Relaxed structures: amorphous In64Zn28Hf8 oxide

A learned potential made each cell by melting and quenching, and DFT then relaxed it at 0 K.

A cell of the glass, with its volume free (Hf3In26O57Zn12), relaxed in r2SCAN+rVV10:
98
Lattice="10.8503 0 0 0 10.8503 0 0 0 10.8503" pbc="T T T"
In 10.086 2.173 0.028
O 8.022 2.09 0.362
O 4.017 5.696 0.662
Hf 10.405 7.002 0.749
O 3.684 8.779 0.702
In 5.83 8.879 0.718
In 7.141 5.287 0.792
In 3.757 0.34 0.905
O 10.334 0.285 1.137
O 0.944 8.627 1.1
O 0.254 3.465 1.201
Zn 4.259 3.885 1.222
In 2.554 7.107 1.265
Zn 8.75 10.003 1.708
O 6.129 3.85 1.919
O 9.135 8.158 1.889
O 5.318 0.71 2.213
In 7.067 1.88 2.218
Zn 1.536 2.423 2.21
Zn 0.984 10.197 2.322
O 2.409 0.733 2.48
O 0.13 6.167 2.548
O 5.861 8.427 2.724
O 3.185 3.418 2.793
O 8.139 5.582 2.769
In 10.103 4.308 2.877
O 7.877 0.117 3.171
O 2.843 6.854 3.304
O 8.595 2.926 3.367
Zn 4.787 7.17 3.72
In 9.011 7.283 3.729
In 4.178 1.758 3.769
O 0.365 2.658 3.796
Zn 3.198 4.987 3.861
O 10.749 10.226 3.9
In 9.661 1.144 4
In 6.859 4.375 3.983
In 6.078 9.862 4.261
O 6.181 2.398 4.435
O 5.061 5.299 4.487
Zn 1.277 6.793 4.623
O 4.174 10.782 4.742
O 7.81 8.453 4.94
O 10.283 6.196 5.059
Zn 1.421 2.702 5.387
O 5.139 8.058 5.438
O 3.313 2.628 5.571
O 7.746 5.255 5.704
Zn 0.502 9.91 5.695
O 2.667 5.686 5.774
O 1.584 8.241 5.949
O 9.056 1.036 6.022
O 6.596 10.776 6.163
In 7.162 1.962 6.315
O 1.124 0.855 6.392
In 6.866 7.189 6.36
Zn 8.352 9.867 6.362
In 3.173 0.478 6.465
O 0.118 3.559 6.453
In 4.166 4.43 6.467
Hf 9.717 5.082 6.639
In 3.48 7.638 6.63
O 9.971 9.151 6.818
O 5.728 3.267 7.22
In 10.347 1.846 7.542
O 8.608 3.349 7.488
O 5.442 6.03 7.515
O 3.904 9.61 7.497
In 0.325 7.897 7.845
O 0.274 5.861 7.897
O 8.422 6.33 7.893
O 7.125 8.701 7.922
In 7.121 4.689 8.048
In 5.788 10.252 8.079
O 3.707 1.442 8.231
O 6.609 1.294 8.648
O 1.299 9.506 8.609
O 3.52 4.243 8.656
O 3.129 7.228 8.721
Hf 5.065 2.573 9.137
In 1.545 4.856 9.177
O 9.747 0.755 9.266
O 0.692 2.887 9.253
Zn 2.261 1.812 9.478
In 4.633 6.012 9.542
In 8.083 7.739 9.521
In 3.127 9.264 9.499
O 10.075 8.19 9.825
O 6.127 4.304 9.859
Zn 7.828 0.562 9.985
O 5.014 10.305 10.075
In 0.162 10.059 10.262
O 2.098 0.208 10.496
O 6.322 7.049 10.558
O 3.982 2.361 10.843
O 8.897 5.901 10.779
O 1.22 6.125 10.752
O 7.684 9.664 10.834

A cell of the glass, with its volume free (Hf4In26O58Zn11), relaxed in r2SCAN+rVV10:
99
Lattice="10.9496 0 0 0 10.9496 0 0 0 10.9496" pbc="T T T"
O 2.99 5.612 0.079
O 2.328 8.421 0.117
O 9.438 10.005 0.319
O 9.584 1.824 0.422
In 2.437 3.674 0.362
In 5.062 1.737 0.634
O 6.906 9.963 0.702
Zn 7.729 5.422 0.75
O 10.825 6.186 0.839
O 8.145 7.417 1.044
O 5.915 5.654 1.079
Hf 7.984 0.631 1.241
In 10.341 3.728 1.201
Hf 2.593 10.129 1.176
In 1.81 6.807 1.33
O 4.065 3.283 1.754
In 6.19 8.048 1.854
Zn 10.348 10.07 2.027
O 3.505 0.735 2.106
O 6.346 1.225 2.339
O 1.303 3.54 2.255
O 8.85 4.707 2.365
O 4.173 9.02 2.395
O 1.21 9.835 2.537
In 9.612 6.841 2.569
In 4.934 4.953 2.682
O 3.205 6.157 2.847
O 9.17 0.531 2.854
In 5.228 10.682 3.214
In 2.878 2.224 3.259
O 0.749 6.923 3.289
O 9.695 8.786 3.383
O 5.671 6.844 3.618
O 6.86 9.372 3.572
Zn 7.78 4.569 3.996
In 1.769 5.18 4.068
O 5.922 3.962 4.255
In 3.788 7.793 4.291
O 8.555 6.411 4.49
In 0.556 8.727 4.531
In 8.656 10.343 4.511
O 4.315 0.9 4.677
O 2.929 3.527 4.764
In 6.951 7.724 5.085
O 0.179 4.619 5.151
O 2.472 9.191 5.172
In 5.836 2.051 5.608
Zn 4.747 5.07 5.619
O 3.125 6.143 5.606
O 7.758 1.015 5.657
O 10.453 10.167 5.744
O 8.325 4.121 5.835
O 5.078 8.734 5.804
O 0.216 1.981 5.907
Hf 9.843 5.647 6.042
O 10.695 7.442 6.152
O 8.036 9.12 6.234
Zn 1.93 2.802 6.265
In 3.802 10.428 6.329
In 9.275 2.346 6.529
O 6.273 6.277 6.574
Zn 0.673 0.293 6.792
O 5.114 3.579 6.793
O 5.359 0.656 7.214
O 2.463 1.01 7.171
In 6.926 4.516 7.532
Zn 2.435 5.881 7.471
Zn 5.302 7.763 7.537
In 9.83 8.838 7.471
In 7.154 10.684 7.458
O 2.287 3.949 7.822
O 7.638 2.56 7.889
O 9.98 4.771 7.882
O 3.551 9.719 8.404
O 0.558 9.843 8.403
Zn 0.507 3.46 8.503
Zn 4.176 3.571 8.481
O 3.825 6.961 8.492
O 10.281 1.879 8.563
O 1.036 6.682 8.589
O 6.505 9.005 8.614
O 8.714 10.342 8.829
In 2.089 8.36 8.97
O 9.148 7.583 9.141
In 2.955 0.67 9.189
O 5.727 4.601 9.234
In 8.519 2.694 9.713
In 10.377 5.936 9.695
Zn 5.059 9.479 9.832
In 10.533 0.211 9.868
O 3.657 2.488 10.017
In 4.81 6.144 10.233
Hf 7.921 8.78 10.264
O 0.602 3.88 10.396
O 8.886 4.573 10.497
O 1.52 0.316 10.738
O 5.8 7.904 10.717
O 6.973 1.832 10.805
O 4.23 10.861 10.788

A cell of the glass, with its volume free (Hf3In28O60Zn12), relaxed in r2SCAN+rVV10:
103
Lattice="10.9433 0 0 0 10.9433 0 0 0 10.9433" pbc="T T T"
O 6.624 0.506 0.14
Zn 2.337 10.727 0.135
Zn 4.963 5.604 0.198
Zn 10.877 8.33 0.22
In 0.726 5.45 0.312
Zn 2.944 3.264 0.644
O 10.675 3.603 0.649
In 6.054 2.472 0.84
O 6.243 8.622 0.993
In 8.711 4.348 1.106
O 0.863 9.856 1.05
O 2.008 1.742 1.348
In 7.835 10.13 1.322
O 3.997 10.705 1.292
O 0.24 7.046 1.736
Zn 10.598 0.304 1.78
O 2.128 4.722 1.823
O 8.073 6.311 1.899
O 5.171 5.515 2.129
O 3.191 8.021 2.075
O 7.516 2.996 2.232
In 0.713 3.297 2.55
O 4.832 2.207 2.586
In 4.899 9.151 2.649
O 9.398 9.924 2.592
Hf 3.222 0.915 2.844
In 1.369 8.711 2.875
O 9.879 4.457 2.992
In 3.307 6.089 2.963
O 10.406 1.707 3.12
O 6.734 10.346 3.146
In 9.855 6.601 3.288
In 6.627 6.45 3.433
O 1.622 10.738 3.586
Zn 5.367 3.737 3.692
O 2.117 2.393 3.96
In 8.649 2.991 4.017
Zn 6.039 0.922 4.218
O 4.311 10.642 4.199
O 5.207 7.769 4.256
O 10.823 8.311 4.291
O 8.224 7.511 4.38
O 7.016 4.611 4.488
O 2.346 7.056 4.531
In 8.443 9.771 4.451
O 3.874 4.711 4.574
Hf 0.546 1.053 4.79
O 7.807 1.36 5.092
O 10.394 5.722 5.286
O 5.161 2.346 5.376
O 10.127 10.708 5.456
O 10.229 2.697 5.568
Zn 0.739 7.204 5.574
In 3.167 2.907 5.782
In 4.961 9.288 5.855
In 3.301 6.109 6.128
O 7.099 9.519 6.076
In 8.768 6.696 6.244
Zn 6.332 4.514 6.302
O 1.727 1.362 6.38
In 0.035 4.236 6.812
O 2.103 4.349 6.884
In 8.908 1.662 6.986
In 0.093 9.633 7.016
O 2.139 9.513 7.109
O 4.15 7.807 7.197
In 5.784 1.69 7.32
O 4.732 5.038 7.321
O 7.175 6.052 7.309
O 1.439 6.923 7.334
O 4.771 10.795 7.281
O 7.34 3.234 7.396
O 9.459 8.258 7.427
O 9.758 5.551 7.842
In 2.836 0.387 7.931
O 3.886 2.334 7.983
In 7.909 9.664 7.997
O 9.721 10.93 8.066
O 7.329 0.745 8.365
O 10.012 2.948 8.379
In 5.589 6.83 8.409
Zn 10.628 7.032 8.705
Hf 2.444 8.038 8.73
In 3.457 4.241 8.791
In 8.181 4.602 8.893
O 0.563 9.02 9.083
O 6.529 8.634 9.18
O 1.512 0.778 9.554
O 3.805 6.417 9.604
O 3.413 9.651 9.662
Zn 10.635 10.555 9.79
Zn 8.172 1.393 9.991
In 0.306 2.418 9.964
O 1.816 3.944 10
O 6.586 5.85 10.044
O 1.162 6.992 10.064
In 5.296 9.856 10.444
O 7.685 3.229 10.468
O 9.361 5.787 10.481
O 4.608 3.63 10.739
O 8.999 8.983 10.761
O 9.827 0.939 10.925
In 7.795 7.29 10.939

A cell of the glass, with its volume free (Hf3In26O57Zn12), relaxed in r2SCAN+rVV10:
98
Lattice="10.8125 0 0 0 10.8125 0 0 0 10.8125" pbc="T T T"
O 6.272 0.539 0.078
O 6.201 5.498 0.28
In 4.577 10.118 0.355
In 10.566 2.896 0.499
O 1.282 4.432 0.487
In 9.286 8.263 0.583
In 1.382 10.446 0.75
O 2.852 9.061 0.761
In 5.452 2.295 0.945
O 3.884 3.581 0.99
Hf 8.056 0.611 1.059
O 1.443 1.676 1.066
Zn 10.77 5.715 1.334
In 5.786 7.371 1.31
Zn 7.645 5.006 1.394
O 9.393 4.339 1.455
Hf 2.858 5.326 1.521
O 3.973 0.891 1.791
O 7.952 7.101 1.814
O 1.56 6.819 1.879
O 0.06 9.25 1.855
O 9.655 1.593 2.101
O 5.586 9.308 2.186
O 6.938 1.936 2.332
O 4.379 6.379 2.52
O 8.359 10.012 2.481
In 2.527 2.26 2.787
O 2.189 4.272 3.231
O 7.248 4.572 3.32
In 10.218 10.705 3.348
In 4.763 0.048 3.497
In 8.594 2.814 3.528
In 0.75 7.864 3.465
O 10.294 6.166 3.575
Zn 7.074 9.276 3.634
O 1.267 1.001 3.903
In 8.254 6.372 3.927
O 4.245 2.132 4.154
In 4.122 7.259 4.369
O 6.559 7.615 4.449
O 3.758 9.38 4.518
In 5.693 3.637 4.645
O 10.522 9.127 4.678
In 0.905 4.915 4.806
O 9.246 0.982 4.862
O 10.115 3.562 4.868
O 1.989 6.788 4.876
O 6.3 10.628 5
O 7.432 2.884 5.426
O 4.961 5.433 5.377
In 0.302 1.745 5.607
Zn 3.321 2.001 5.894
O 8.202 5.979 6.03
O 1.803 3.204 6.119
In 7.695 0.905 6.322
In 6.346 6.77 6.443
In 4.858 9.752 6.381
O 4.074 7.721 6.525
Zn 10.297 9.533 6.54
In 8.908 4.116 6.644
O 4.891 2.946 6.763
In 1.983 7.427 6.94
O 0.624 0.339 7.089
O 3.584 0.468 7.093
Zn 4.204 4.742 7.112
O 10.801 5.11 7.127
O 0.077 7.94 7.4
O 6.184 8.539 7.531
O 8.867 2.245 7.624
O 8.801 10.281 7.555
O 2.685 5.683 7.808
O 6.271 0.455 7.909
In 1.487 4.003 8.134
O 5.568 5.795 8.279
Hf 4.827 1.738 8.445
Zn 2.145 10.498 8.379
In 9.929 6.539 8.546
O 2.622 8.543 8.726
In 10.093 0.841 8.759
O 8.545 4.8 8.757
In 4.4 7.477 8.857
In 7.364 9.484 8.935
O 3.401 3.336 8.957
Zn 7.869 3.004 9.235
O 0.621 2.54 9.315
O 8.284 7.545 9.446
Zn 7.159 5.964 9.461
O 5.969 2.981 9.702
O 0.653 10.411 9.689
O 3.611 0.712 9.764
Zn 4.63 4.63 9.99
O 5.648 8.497 10.252
O 8.917 1.852 10.398
Zn 2.481 2.364 10.376
O 10.798 7.013 10.495
O 8.645 10.01 10.518
O 3.54 6.291 10.565
Zn 1.905 7.648 10.565

A cell of the glass, with its volume free (Hf4In26O58Zn11), relaxed in r2SCAN+rVV10:
99
Lattice="10.8228 0 0 0 10.8228 0 0 0 10.8228" pbc="T T T"
O 6.211 4.909 0.005
O 1.381 0.315 0.134
O 10.735 8.663 0.21
Zn 7.635 1.864 0.318
O 1.156 2.906 0.463
In 2.21 4.77 0.484
O 5.93 8.137 0.554
O 9.292 0.773 0.804
O 3.817 3.158 0.827
O 3.098 7.881 0.824
Hf 8.036 5.018 1.109
Zn 10.233 2.562 1.216
O 4.228 0.391 1.252
O 6.997 10.755 1.402
In 2.539 1.631 1.655
O 8.53 6.907 1.735
O 3.836 5.559 1.758
O 7.004 2.949 1.923
O 1.062 6.439 2.037
In 10.317 7.784 2.033
Zn 5.194 4.087 2.101
O 9.54 4.281 2.301
In 6.647 7.718 2.431
In 5.692 1.129 2.582
Hf 8.736 10.781 2.606
O 6.607 5.508 2.66
Hf 2.957 7.135 2.735
O 9.971 1.632 3.094
O 10.354 9.577 3.065
O 1.725 3.519 3.161
O 2.04 0.739 3.547
In 0.296 5.069 3.484
O 7.775 9.086 3.489
O 4.527 2.67 3.573
In 8.448 3.039 3.677
O 4.912 7.373 3.695
O 2.563 8.769 3.801
O 7.558 1.093 3.889
O 5.147 10.576 4.154
O 2.173 5.983 4.347
In 0.667 2.129 4.515
In 1.02 9.935 4.508
Zn 6.261 5.775 4.625
O 10.051 6.614 4.582
In 3.237 4.165 4.678
In 3.73 1.089 4.934
Zn 8.711 8.042 4.852
O 10.246 3.768 5.054
O 7.512 4.179 5.078
In 4.257 8.783 5.133
In 6.892 0.015 5.537
O 2.413 2.481 5.704
O 4.947 4.834 5.678
O 0.015 0.523 5.861
O 7.453 6.836 6.017
In 9.099 5.324 6.099
O 0.685 8.597 6.079
In 1.304 6.569 6.227
O 8.383 9.471 6.203
O 5.324 1.428 6.427
O 3.15 10.372 6.351
O 5.726 9.316 6.497
In 6.558 3.141 6.596
O 3.316 7.481 6.679
O 7.948 1.504 6.856
O 2.418 4.874 6.859
Zn 9.886 1.701 7.191
In 10.182 9.62 7.334
Zn 2.166 3.115 7.504
In 4.211 5.723 7.535
O 10.552 5.973 7.531
Zn 2.401 8.995 7.481
Hf 7.093 8.312 7.613
O 8.413 4.151 7.758
In 4.52 0.225 7.948
O 5.587 4.069 8.164
O 0.391 2.665 8.281
O 8.92 8.226 8.431
O 5.867 6.901 8.507
O 9.63 0.288 8.721
Zn 7.676 0.68 8.659
O 3.276 1.976 8.738
O 1.016 8.822 8.745
O 6.539 9.936 8.841
In 7.151 5.293 8.958
In 10.126 4.251 9.168
O 3.829 9.721 9.379
In 10.43 7.206 9.453
O 3.609 5.281 9.641
Zn 1.5 1.745 9.673
O 6.221 1.55 9.806
In 4.764 3.142 9.84
O 0.686 5.514 10.114
O 8.783 5.883 10.112
Zn 10.286 10.496 10.449
In 2.109 9.263 10.551
O 8.876 3.372 10.699
In 4.734 6.612 10.755
In 5.524 10.125 10.767

A cell of the glass, with its volume free (Hf3In28O60Zn12), relaxed in r2SCAN+rVV10:
103
Lattice="11.0216 0 0 0 11.0216 0 0 0 11.0216" pbc="T T T"
O 2.073 10.048 0.078
Zn 1.045 0.669 0.401
In 3.997 9.133 0.371
O 8.539 2.354 0.469
O 0.591 7.084 0.557
O 10.413 10.635 0.7
In 6.989 6.931 0.874
Zn 0.775 9.02 1.122
O 8.959 6.372 1.23
Hf 5.022 1.156 1.271
In 8.674 4.241 1.251
O 6.478 4.781 1.258
O 2.567 4.919 1.273
Hf 8.748 0.561 1.521
O 3.205 7.654 1.64
Hf 1.793 3.187 1.864
O 10.874 4.201 2.055
O 3.771 2.37 2.221
O 4.648 10.283 2.202
O 6.702 1.227 2.312
O 1.172 1.254 2.278
In 10.814 6.355 2.407
O 7.985 9.929 2.55
Zn 3.057 6.037 2.757
O 0 8.488 2.752
O 6.185 7.169 2.854
O 9.443 1.505 3.1
Zn 3.755 8.771 3.15
In 6.115 4.97 3.339
Zn 6.285 10.459 3.305
O 8.195 4.048 3.397
Zn 10.277 3.12 3.56
In 9.228 8.885 3.831
O 1.419 6.36 3.856
Zn 7.56 2.161 3.995
O 1.784 3.323 3.961
O 9.449 6.79 3.982
O 2.343 9.737 4.046
In 1.091 0.519 4.136
O 4.097 5.091 4.074
In 3.799 2.851 4.465
O 5.877 3.104 4.623
In 1.022 8.271 4.688
O 10.651 10.147 4.732
In 6.24 7.822 4.869
O 4.178 8.04 5.008
Zn 1.194 4.789 5.078
In 8.737 5.317 5.122
O 2.967 1.016 5.201
O 5.664 10.331 5.153
O 10.439 3.995 5.3
O 6.67 5.826 5.29
O 7.922 8.801 5.526
Zn 3.721 6.265 5.647
O 8.133 1.3 5.667
In 3.652 10.088 5.822
O 0.343 1.228 6.112
O 10.664 7.998 6.239
O 1.988 5.829 6.526
In 7.249 10.671 6.542
In 9.643 2.422 6.561
In 5.935 4.005 6.616
O 3.89 3.163 6.735
O 8.126 4.074 6.66
O 1.942 9.267 6.773
In 10.859 10.179 6.814
In 2.207 1.611 7.116
O 4.739 5.746 7.246
Zn 8.446 8.051 7.404
In 0.492 6.841 7.696
O 8.957 10.003 7.75
O 6.46 8.454 7.93
O 3.428 0.155 8.012
O 1.414 3.217 8.016
In 2.976 4.644 8.073
O 9.367 6.471 8.083
O 6.5 0.44 8.338
O 9.433 2.581 8.632
O 0.476 0.029 8.721
O 6.516 3.49 8.664
In 8.225 4.786 8.667
In 5.254 6.958 8.934
In 2.065 9.617 8.925
Zn 4.765 1.004 9.105
O 1.198 5.528 9.229
O 0.232 8.364 9.174
In 7.581 1.881 9.588
In 0.134 3.501 9.603
O 3.329 7.997 9.558
In 6.772 9.649 9.691
In 9.868 10.053 9.733
O 4.034 5.277 9.83
O 6.873 5.9 9.864
O 9.621 4.745 10.289
In 9.923 6.891 10.311
O 8.551 8.459 10.276
Zn 5.601 4.255 10.492
O 8.033 0.06 10.564
O 5.383 2.261 10.631
O 4.999 10.796 10.651
In 2.425 6.366 10.788
O 5.747 8.152 10.814
O 1.289 2.531 10.995
